Relaxed structures: F-43m GaP(110) on Pmc21 AlGaN2(100) [wurtzite (11-20)]

4 cells of GaP(110) on 3 of AlGaN2(100), with [1-10] along [01-1]; the film is strained by +4.2% and −4.7% in the plane and −0.3% along its normal. The learned potential PET-MAD placed the film on the substrate, for up to three pairs of terminations. DFT then relaxed up to 6 Å on each side of the interface, with the rest of the substrate held and the rest of the film rigid, and the same atoms of each slab alone.

The interface (36 Al, 76 Ga, 72 N and 40 P atoms), relaxed in r2SCAN+rVV10:
224
Lattice="5.0877 5.4351 0 -10.1755 5.4351 0 0 0 50.4" pbc="T T F"
N 0.616 0.947 6.915
N -7.017 4.485 6.915
N -1.93 4.485 6.915
N 3.158 4.485 6.915
N -4.472 6.382 6.915
N 0.616 6.382 6.915
Ga -5.208 4.695 7.095
Ga -0.12 4.695 7.095
Ga -7.752 6.171 7.095
Ga -2.664 6.171 7.095
Ga 2.424 6.171 7.095
Ga -5.208 10.13 7.095
N -1.884 1.845 8.448
Al 0.004 1.836 8.423
N -4.431 3.588 8.449
Al -2.543 3.597 8.422
N 0.656 3.588 8.449
Al 2.545 3.597 8.422
N -6.972 7.28 8.448
Al -5.084 7.271 8.423
N -1.884 7.28 8.448
Al 0.004 7.271 8.423
N -4.432 9.024 8.449
Al -2.543 9.032 8.422
N 0.579 0.953 10.025
N -7.054 4.481 10.024
Ga -5.092 4.528 10.049
N -1.966 4.481 10.024
Ga -0.004 4.528 10.049
N 3.122 4.481 10.024
Ga -7.635 6.341 10.048
Ga -2.547 6.341 10.048
Ga 2.541 6.341 10.048
N -4.509 6.388 10.025
N 0.579 6.388 10.025
Ga -5.092 9.963 10.049
N -1.894 1.85 11.598
Al -0.002 1.818 11.599
N -4.438 3.585 11.598
Al -2.546 3.617 11.599
N 0.649 3.585 11.598
Al 2.541 3.617 11.599
N -6.981 7.285 11.598
Al -5.09 7.253 11.599
N -1.894 7.285 11.598
Al -0.002 7.253 11.599
N -4.438 9.02 11.598
Al -2.546 9.052 11.599
N 0.58 0.944 13.167
N -7.051 4.491 13.167
Ga -5.09 4.52 13.167
N -1.963 4.491 13.167
Ga -0.002 4.52 13.167
N 3.124 4.491 13.167
Ga -7.634 6.35 13.167
N -4.507 6.379 13.167
Ga -2.546 6.35 13.167
N 0.58 6.379 13.167
Ga 2.542 6.35 13.167
Ga -5.09 9.955 13.167
Al 0 1.816 14.738
N -1.889 1.854 14.738
N -4.433 3.581 14.738
Al -2.544 3.619 14.738
N 0.655 3.581 14.738
Al 2.544 3.619 14.738
N -6.977 7.289 14.738
Al -5.088 7.251 14.738
N -1.889 7.289 14.738
Al 0 7.251 14.738
N -4.433 9.017 14.738
Al -2.544 9.054 14.738
N 0.58 0.944 16.309
N -7.051 4.491 16.309
Ga -5.09 4.52 16.309
N -1.963 4.491 16.309
Ga -0.002 4.52 16.309
N 3.124 4.491 16.309
Ga -7.634 6.35 16.309
N -4.507 6.379 16.309
Ga -2.546 6.35 16.309
N 0.58 6.379 16.309
Ga 2.542 6.35 16.309
Ga -5.09 9.955 16.309
Al 0 1.816 17.879
N -1.889 1.854 17.879
N -4.433 3.581 17.879
Al -2.544 3.619 17.879
N 0.655 3.581 17.879
Al 2.544 3.619 17.879
N -6.977 7.289 17.879
Al -5.088 7.251 17.879
N -1.889 7.289 17.879
Al 0 7.251 17.879
N -4.433 9.017 17.879
Al -2.544 9.054 17.879
N 0.591 0.938 19.415
N -7.029 4.473 19.448
N 3.121 4.519 19.418
Ga -7.62 6.327 19.428
N -4.493 6.359 19.445
Ga 2.527 6.369 19.449
Ga -5.093 9.954 19.421
Ga -5.071 4.507 19.478
N -1.968 4.49 19.474
Ga -0.014 4.536 19.451
Ga -2.54 6.352 19.474
N 0.57 6.394 19.479
Al -0.009 1.834 20.939
Al 2.531 3.607 20.936
N -4.421 8.999 20.938
N -1.899 1.868 21.025
N 0.632 3.611 21.046
Al -5.067 7.233 21.016
N -6.962 7.288 20.959
Al -2.536 9.024 21.008
N -4.428 3.59 21.096
Al -2.541 3.639 21.07
N -1.897 7.246 21.094
Al -0.009 7.264 21.071
N 0.63 0.907 22.429
N 3.114 4.529 22.465
Ga -7.592 6.305 22.527
Ga -5.102 9.953 22.482
N -7.03 4.466 22.564
Ga 2.538 6.341 22.59
N -4.505 6.359 22.625
Ga -5.086 4.52 22.707
N -1.947 4.477 22.709
Ga 0.003 4.574 22.658
Ga -2.566 6.36 22.746
N 0.58 6.425 22.687
Al 0.065 1.879 23.827
Al 2.591 3.434 23.818
N -7.031 7.229 24.048
N -4.56 9.069 23.992
N -1.72 1.749 24.113
N 0.802 3.519 24.149
Al -5.219 7.381 24.089
Al -2.75 9.114 24.063
Al -2.512 3.516 24.244
Al -0.035 7.312 24.27
N -1.903 7.366 24.306
N -4.396 3.63 24.373
Ga -1.853 1.217 26.101
Ga 0.682 3.86 26.115
Ga -5.062 4.519 26.095
P -7.358 4.368 26.216
P 1.003 6.141 26.151
Ga -2.56 7.457 26.239
P -4.747 6.819 26.275
P -1.54 3.51 26.4
P 4.451 5.23 27.709
P 1.919 2.568 27.765
Ga -8.51 5.624 27.824
Ga -5.926 8.226 27.802
P -4.403 3.784 28.215
P -1.802 6.585 28.247
Ga 0.444 6.926 28.268
Ga -2.206 4.326 28.403
Ga 3.673 6.185 29.835
Ga 1.121 3.484 29.861
P -7.695 4.64 29.877
P -5.121 7.322 29.886
P -1.148 3.104 30.029
Ga -5.408 4.959 29.956
P 1.408 5.816 30.018
Ga -2.842 7.721 29.978
P 1.948 2.517 31.849
P -4.412 3.876 31.849
Ga -2.135 4.234 31.849
P 4.492 5.234 31.849
Ga -8.494 5.593 31.849
P -1.868 6.593 31.849
Ga 0.409 6.952 31.849
Ga -5.951 8.311 31.849
Ga -1.499 0.838 33.764
P -1.232 3.196 33.764
Ga 1.045 3.555 33.764
P -7.591 4.555 33.764
Ga -5.315 4.914 33.764
P 1.312 5.914 33.764
P -5.048 7.272 33.764
Ga -2.771 7.631 33.764
P 1.948 2.517 35.68
P -4.412 3.876 35.68
Ga -2.135 4.234 35.679
P 4.492 5.234 35.68
Ga -8.494 5.593 35.679
P -1.868 6.593 35.68
Ga 0.409 6.952 35.679
Ga -5.951 8.311 35.679
Ga -1.499 0.838 37.595
P -1.232 3.196 37.595
Ga 1.045 3.555 37.595
P -7.591 4.555 37.595
Ga -5.315 4.914 37.595
P 1.312 5.914 37.595
P -5.048 7.272 37.595
Ga -2.771 7.631 37.595
P 1.93 2.532 39.523
P -4.429 3.891 39.523
Ga -2.143 4.245 39.485
P 4.474 5.249 39.523
Ga -8.503 5.604 39.485
P -1.885 6.608 39.523
Ga 0.401 6.963 39.485
Ga -5.959 8.322 39.485
P -1.239 3.189 41.407
P -7.599 4.548 41.407
P 1.305 5.907 41.407
P -5.055 7.265 41.407
Ga -1.507 0.827 41.496
Ga 1.037 3.545 41.496
Ga -5.322 4.904 41.496
Ga -2.779 7.621 41.496
Ga -2.411 4.51 42.914
Ga -8.771 5.869 42.914
Ga 0.133 7.227 42.914
Ga -6.227 8.586 42.914
P 1.826 2.608 43.534
P -4.534 3.967 43.534
P 4.37 5.326 43.534
P -1.99 6.685 43.534

The strained slab of F-43m GaP(110) alone (40 Ga and 40 P atoms), relaxed in r2SCAN+rVV10:
80
Lattice="5.0877 5.4351 0 -10.1755 5.4351 0 0 0 30.72" pbc="T T F"
P -1.355 3.277 6.535
P -7.714 4.636 6.535
P 1.189 5.994 6.536
P -5.17 7.353 6.536
Ga -1.779 1.104 7.168
Ga 0.764 3.821 7.168
Ga -5.595 5.18 7.168
Ga -3.051 7.898 7.168
Ga -2.135 4.217 8.573
Ga -8.495 5.576 8.573
Ga 0.408 6.934 8.573
Ga -5.951 8.293 8.573
P 1.942 2.5 8.664
P -4.418 3.858 8.664
P 4.486 5.217 8.664
P -1.874 6.576 8.664
Ga -1.508 0.843 10.59
P -1.252 3.206 10.552
Ga 1.036 3.56 10.59
P -7.612 4.565 10.552
Ga -5.324 4.919 10.59
P 1.292 5.924 10.552
P -5.068 7.283 10.552
Ga -2.78 7.637 10.59
P 1.944 2.512 12.487
P -4.415 3.871 12.487
Ga -2.139 4.23 12.487
P 4.488 5.229 12.487
Ga -8.498 5.588 12.487
P -1.872 6.588 12.487
Ga 0.405 6.947 12.487
Ga -5.954 8.306 12.487
Ga -1.503 0.833 14.402
P -1.236 3.191 14.403
Ga 1.041 3.55 14.402
P -7.595 4.55 14.403
Ga -5.319 4.909 14.402
P 1.308 5.909 14.403
P -5.051 7.268 14.403
Ga -2.775 7.627 14.402
P 1.944 2.512 16.318
P -4.415 3.871 16.318
Ga -2.139 4.23 16.318
P 4.488 5.229 16.318
Ga -8.498 5.588 16.318
P -1.872 6.588 16.318
Ga 0.405 6.947 16.318
Ga -5.954 8.306 16.318
Ga -1.503 0.833 18.233
P -1.236 3.191 18.233
Ga 1.041 3.55 18.233
P -7.595 4.55 18.233
Ga -5.319 4.909 18.233
P 1.308 5.909 18.233
P -5.051 7.268 18.233
Ga -2.775 7.627 18.233
Ga -2.147 4.24 20.123
Ga -8.507 5.599 20.123
Ga 0.397 6.958 20.123
Ga -5.963 8.317 20.123
P 1.926 2.527 20.161
P -4.433 3.886 20.161
P 4.47 5.244 20.161
P -1.889 6.603 20.161
P -1.243 3.184 22.045
P -7.603 4.543 22.045
P 1.301 5.902 22.045
P -5.059 7.26 22.045
Ga -1.511 0.822 22.134
Ga 1.033 3.54 22.134
Ga -5.326 4.899 22.134
Ga -2.783 7.616 22.134
Ga -2.415 4.505 23.552
Ga -8.775 5.864 23.552
Ga 0.129 7.222 23.552
Ga -6.231 8.581 23.552
P 1.822 2.604 24.172
P -4.537 3.962 24.172
P 4.366 5.321 24.172
P -1.993 6.68 24.172

The interface (36 Al, 76 Ga, 72 N and 40 P atoms), relaxed in r2SCAN+rVV10:
224
Lattice="5.0877 5.4351 0 -10.1755 5.4351 0 0 0 50.4" pbc="T T F"
N -1.853 1.844 6.907
N -4.398 3.591 6.907
N 0.689 3.591 6.907
N -6.941 7.279 6.907
N -1.854 7.279 6.907
N -4.398 9.027 6.907
Al -0.094 1.993 7.118
Al -2.639 3.441 7.122
Al 2.449 3.441 7.122
Al -5.182 7.428 7.118
Al -0.094 7.428 7.118
Al -2.639 8.876 7.122
Ga -5.078 4.534 8.424
Ga 0.01 4.534 8.424
Ga -7.622 6.335 8.423
Ga -2.534 6.335 8.423
Ga 2.554 6.335 8.423
Ga -5.078 9.969 8.424
N 0.597 0.937 8.475
N -7.035 4.497 8.476
N -1.947 4.497 8.476
N 3.14 4.497 8.476
N -4.49 6.372 8.475
N 0.597 6.372 8.475
N -1.893 1.841 10.041
N -4.438 3.593 10.041
N 0.65 3.593 10.041
N -6.981 7.277 10.041
N -1.893 7.277 10.041
N -4.438 9.028 10.041
Al 0.003 1.819 10.065
Al -2.542 3.615 10.066
Al 2.546 3.615 10.066
Al -5.085 7.254 10.065
Al 0.003 7.254 10.065
Al -2.542 9.05 10.066
N 0.588 0.94 11.618
N -7.043 4.494 11.619
Ga -5.084 4.521 11.615
N -1.956 4.494 11.619
Ga 0.004 4.521 11.615
N 3.132 4.494 11.619
Ga -7.629 6.348 11.615
Ga -2.541 6.348 11.615
Ga 2.547 6.348 11.615
N -4.5 6.375 11.618
N 0.588 6.375 11.618
Ga -5.084 9.956 11.615
Al 0 1.816 13.184
N -1.889 1.854 13.184
N -4.433 3.581 13.184
Al -2.544 3.619 13.184
N 0.655 3.581 13.184
Al 2.544 3.619 13.184
N -6.977 7.289 13.184
Al -5.088 7.251 13.184
N -1.889 7.289 13.184
Al 0 7.251 13.184
N -4.433 9.017 13.184
Al -2.544 9.054 13.184
N 0.58 0.944 14.754
N -7.051 4.491 14.754
Ga -5.09 4.52 14.754
N -1.963 4.491 14.754
Ga -0.002 4.52 14.754
N 3.124 4.491 14.754
Ga -7.634 6.35 14.754
N -4.507 6.379 14.754
Ga -2.546 6.35 14.754
N 0.58 6.379 14.754
Ga 2.542 6.35 14.754
Ga -5.09 9.955 14.754
Al 0 1.816 16.325
N -1.889 1.854 16.325
N -4.433 3.581 16.325
Al -2.544 3.619 16.325
N 0.655 3.581 16.325
Al 2.544 3.619 16.325
N -6.977 7.289 16.325
Al -5.088 7.251 16.325
N -1.889 7.289 16.325
Al 0 7.251 16.325
N -4.433 9.017 16.325
Al -2.544 9.054 16.325
N 0.58 0.944 17.896
N -7.051 4.491 17.896
Ga -5.09 4.52 17.896
N -1.963 4.491 17.896
Ga -0.002 4.52 17.896
N 3.124 4.491 17.896
Ga -7.634 6.35 17.896
N -4.507 6.379 17.896
Ga -2.546 6.35 17.896
N 0.58 6.379 17.896
Ga 2.542 6.35 17.896
Ga -5.09 9.955 17.896
Al -5.093 7.249 19.433
N -6.987 7.311 19.437
N -4.43 9.017 19.436
Al -2.53 9.029 19.444
N -1.902 1.846 19.494
Al -0.016 1.833 19.471
N -4.427 3.572 19.468
Al -2.542 3.62 19.494
N 0.634 3.602 19.498
Al 2.522 3.64 19.465
Al 0.014 7.241 19.494
N -1.878 7.262 19.469
Ga -7.655 6.323 20.941
N -4.496 6.351 20.946
Ga -5.115 9.981 20.947
N -7.03 4.491 20.973
N 3.109 4.52 21.034
Ga -2.546 6.32 21.037
N 0.559 0.969 21.059
Ga -5.065 4.499 21.054
N -1.971 4.455 21.112
Ga -0.019 4.534 21.093
N 0.584 6.384 21.107
Ga 2.537 6.38 21.096
N -4.394 8.975 22.438
Al -5.113 7.244 22.478
N -6.997 7.328 22.464
Al -2.51 9.016 22.531
Al 2.529 3.617 22.595
N -1.878 7.261 22.595
N -1.882 1.838 22.741
Al 0.004 1.867 22.668
N -4.439 3.567 22.663
N 0.646 3.632 22.709
Al 0 7.251 22.714
Al -2.565 3.629 22.76
Ga -7.571 6.18 23.814
Ga -5.027 10.006 23.832
N -7.121 4.461 24.045
N -4.642 6.394 23.964
N 0.737 0.871 24.137
N 3.31 4.392 24.105
Ga -5.23 4.623 24.147
Ga -2.784 6.456 24.105
Ga -0.037 4.549 24.328
N -1.97 4.562 24.312
Ga 2.571 6.287 24.304
N 0.62 6.409 24.352
Ga 0.651 1.141 26.103
Ga 3.216 3.881 26.076
Ga -0.02 7.234 26.09
P 0.98 3.417 26.194
Ga -2.588 4.677 26.224
P -4.79 4.091 26.318
P -2.303 7.024 26.271
P 3.534 6.163 26.429
P -5.769 7.926 27.721
P -8.304 5.271 27.765
Ga -5.978 5.504 27.828
Ga -3.471 8.326 27.834
P 0.643 6.493 28.215
P -1.844 3.834 28.253
Ga 0.397 4.204 28.295
Ga -2.245 1.579 28.414
Ga -6.546 8.879 29.845
P -5.164 4.585 29.897
Ga -9.098 6.18 29.867
P -2.648 7.337 29.885
P 1.365 3.077 30.031
Ga -2.884 4.98 29.981
P 3.898 5.796 30.042
Ga -0.361 7.658 29.964
Ga -2.178 1.496 31.857
P -1.911 3.855 31.858
Ga 0.366 4.214 31.857
P -8.27 5.214 31.858
Ga -5.993 5.573 31.857
P 0.633 6.573 31.858
P -5.726 7.931 31.858
Ga -3.45 8.29 31.857
P 1.269 3.176 33.773
P -5.09 4.534 33.773
Ga -2.814 4.893 33.773
P 3.813 5.893 33.773
Ga -9.173 6.252 33.773
P -2.546 7.252 33.773
Ga -0.27 7.611 33.773
Ga -6.629 8.97 33.773
Ga -2.178 1.496 35.688
P -1.911 3.855 35.688
Ga 0.366 4.214 35.688
P -8.27 5.214 35.688
Ga -5.993 5.573 35.688
P 0.633 6.573 35.688
P -5.726 7.931 35.688
Ga -3.45 8.29 35.688
P 1.269 3.176 37.604
P -5.09 4.534 37.604
Ga -2.814 4.893 37.603
P 3.813 5.893 37.604
Ga -9.173 6.252 37.603
P -2.546 7.252 37.604
Ga -0.27 7.611 37.603
Ga -6.629 8.97 37.603
Ga -2.186 1.507 39.493
P -1.928 3.87 39.532
Ga 0.358 4.225 39.493
P -8.288 5.229 39.532
Ga -6.002 5.584 39.493
P 0.615 6.588 39.532
P -5.744 7.946 39.532
Ga -3.458 8.301 39.493
P 1.262 3.168 41.416
P -5.098 4.527 41.416
P 3.806 5.886 41.416
P -2.554 7.245 41.416
Ga -2.821 4.883 41.504
Ga -9.181 6.242 41.504
Ga -0.278 7.601 41.504
Ga -6.637 8.96 41.504
Ga -2.454 1.772 42.922
Ga 0.09 4.489 42.922
Ga -6.27 5.848 42.922
Ga -3.726 8.566 42.922
P -2.033 3.947 43.543
P -8.392 5.305 43.543
P 0.511 6.664 43.543
P -5.848 8.023 43.543
